Relaxed crystal structures

NiAlW2O8 (P1), relaxed in r2SCAN+U:
{"group": "P1", "cell": {"a": 4.973, "b": 5.528, "c": 9.017, "alpha": 90.27, "beta": 90.61, "gamma": 90.8}, "sites": [["Ni", "1a", 0, 0, 0], ["Ni", "1a", 0.4987, 0.2886, 0.5006], ["Al", "1a", 0.001, 0.9857, 0.5008], ["Al", "1a", 0.4979, 0.3006, 0.0016], ["W", "1a", 0.0055, 0.4792, 0.7511], ["W", "1a", 0.5061, 0.8215, 0.7479], ["W", "1a", 0.5122, 0.8234, 0.2457], ["W", "1a", 0.9971, 0.4794, 0.2527], ["O", "1a", 0.14, 0.2571, 0.3775], ["O", "1a", 0.1542, 0.7675, 0.3598], ["O", "1a", 0.1593, 0.7628, 0.8564], ["O", "1a", 0.1753, 0.2831, 0.8839], ["O", "1a", 0.3181, 0.0172, 0.6082], ["O", "1a", 0.319, 0.5319, 0.6371], ["O", "1a", 0.3287, 0.5303, 0.1355], ["O", "1a", 0.3502, 0.0456, 0.1134], ["O", "1a", 0.6383, 0.0402, 0.881], ["O", "1a", 0.6739, 0.5231, 0.8617], ["O", "1a", 0.6765, 0.0114, 0.3879], ["O", "1a", 0.6838, 0.5277, 0.3601], ["O", "1a", 0.824, 0.2871, 0.1126], ["O", "1a", 0.8262, 0.7621, 0.1309], ["O", "1a", 0.8306, 0.7609, 0.6277], ["O", "1a", 0.8577, 0.258, 0.6189]]}

Al2WO6 (P-31m), relaxed in r2SCAN+U:
{"group": "P-31m", "cell": {"a": 4.754, "c": 4.276}, "sites": [["Al", "2c", "1/3", "2/3", 0], ["W", "1b", 0, 0, 0.5], ["O", "6k", 0.3313, 0, 0.2404]]}

AlVW2O8 (P2/c), relaxed in r2SCAN+U:
{"group": "P2/c", "cell": {"a": 5.037, "b": 5.452, "c": 10.363, "beta": 118.65}, "sites": [["Al", "2e", 0, 0.1558, 0.25], ["V", "2f", 0.5, 0.8564, 0.25], ["W", "4g", 0.2582, 0.3354, 0.002], ["O", "4g", 0.2007, 0.3754, 0.6066], ["O", "4g", 0.2121, 0.1268, 0.1416], ["O", "4g", 0.2627, 0.12, 0.866], ["O", "4g", 0.297, 0.3752, 0.3792]]}

AlVW2O8 (P2/c), relaxed in r2SCANh:
{"group": "P2/c", "cell": {"a": 4.931, "b": 5.413, "c": 10.202, "beta": 116.42}, "sites": [["Al", "2e", 0, 0.1329, 0.25], ["V", "2f", 0.5, 0.8595, 0.25], ["W", "4g", 0.2858, 0.3598, 0.007], ["O", "4g", 0.1931, 0.3798, 0.6073], ["O", "4g", 0.224, 0.1239, 0.1388], ["O", "4g", 0.26, 0.129, 0.8679], ["O", "4g", 0.2801, 0.3603, 0.3712]]}

AlVW2O8 (P2/c), relaxed in r2SCAN+U:
{"group": "P2/c", "cell": {"a": 4.949, "b": 5.435, "c": 10.245, "beta": 116.66}, "sites": [["Al", "2e", 0, 0.1334, 0.25], ["V", "2f", 0.5, 0.8596, 0.25], ["W", "4g", 0.2845, 0.3586, 0.0066], ["O", "4g", 0.1935, 0.3786, 0.607], ["O", "4g", 0.2226, 0.125, 0.1385], ["O", "4g", 0.2609, 0.1274, 0.8679], ["O", "4g", 0.2795, 0.3614, 0.3708]]}

AlCrW2O8 (P2/c), relaxed in r2SCAN+U:
{"group": "P2/c", "cell": {"a": 4.989, "b": 5.464, "c": 10.265, "beta": 118.2}, "sites": [["Al", "2e", 0, 0.15, 0.25], ["Cr", "2f", 0.5, 0.8594, 0.25], ["W", "4g", 0.2602, 0.338, 0.0032], ["O", "4g", 0.2025, 0.384, 0.6101], ["O", "4g", 0.2095, 0.1169, 0.138], ["O", "4g", 0.2688, 0.1227, 0.8643], ["O", "4g", 0.2951, 0.3716, 0.3778]]}

NaAlW2O8 (C2/c), relaxed in r2SCAN+U:
{"group": "C2/c", "cell": {"a": 9.683, "b": 5.26, "c": 13.168, "beta": 91}, "sites": [["Na", "4e", 0, 0.0808, 0.25], ["Al", "4a", 0, 0, 0], ["W", "8f", 0.1742, 0.4653, 0.6215], ["O", "8f", 0.0723, 0.1785, 0.6139], ["O", "8f", 0.0928, 0.2981, 0.0457], ["O", "8f", 0.1526, 0.0848, 0.4212], ["O", "8f", 0.1739, 0.4157, 0.245]]}

RbAlW2O8 (P-3m1), relaxed in r2SCAN+U:
{"group": "P-3m1", "cell": {"a": 5.587, "c": 7.454}, "sites": [["Rb", "1a", 0, 0, 0], ["Al", "1b", 0, 0, 0.5], ["W", "2d", "1/3", "2/3", 0.2773], ["O", "2d", "1/3", "2/3", 0.0437], ["O", "6i", 0.1578, 0.8422, 0.3514]]}

NaAlW2O8 (P2/c), relaxed in r2SCAN+U:
{"group": "P2/c", "cell": {"a": 9.768, "b": 5.661, "c": 4.883, "beta": 90.22}, "sites": [["Na", "2e", 0, 0.1983, 0.25], ["Al", "2f", 0.5, 0.1532, 0.25], ["W", "4g", 0.2688, 0.3125, 0.7349], ["O", "4g", 0.1485, 0.1148, 0.6167], ["O", "4g", 0.1747, 0.4129, 0.0453], ["O", "4g", 0.3813, 0.3662, 0.4151], ["O", "4g", 0.3968, 0.1166, 0.9171]]}
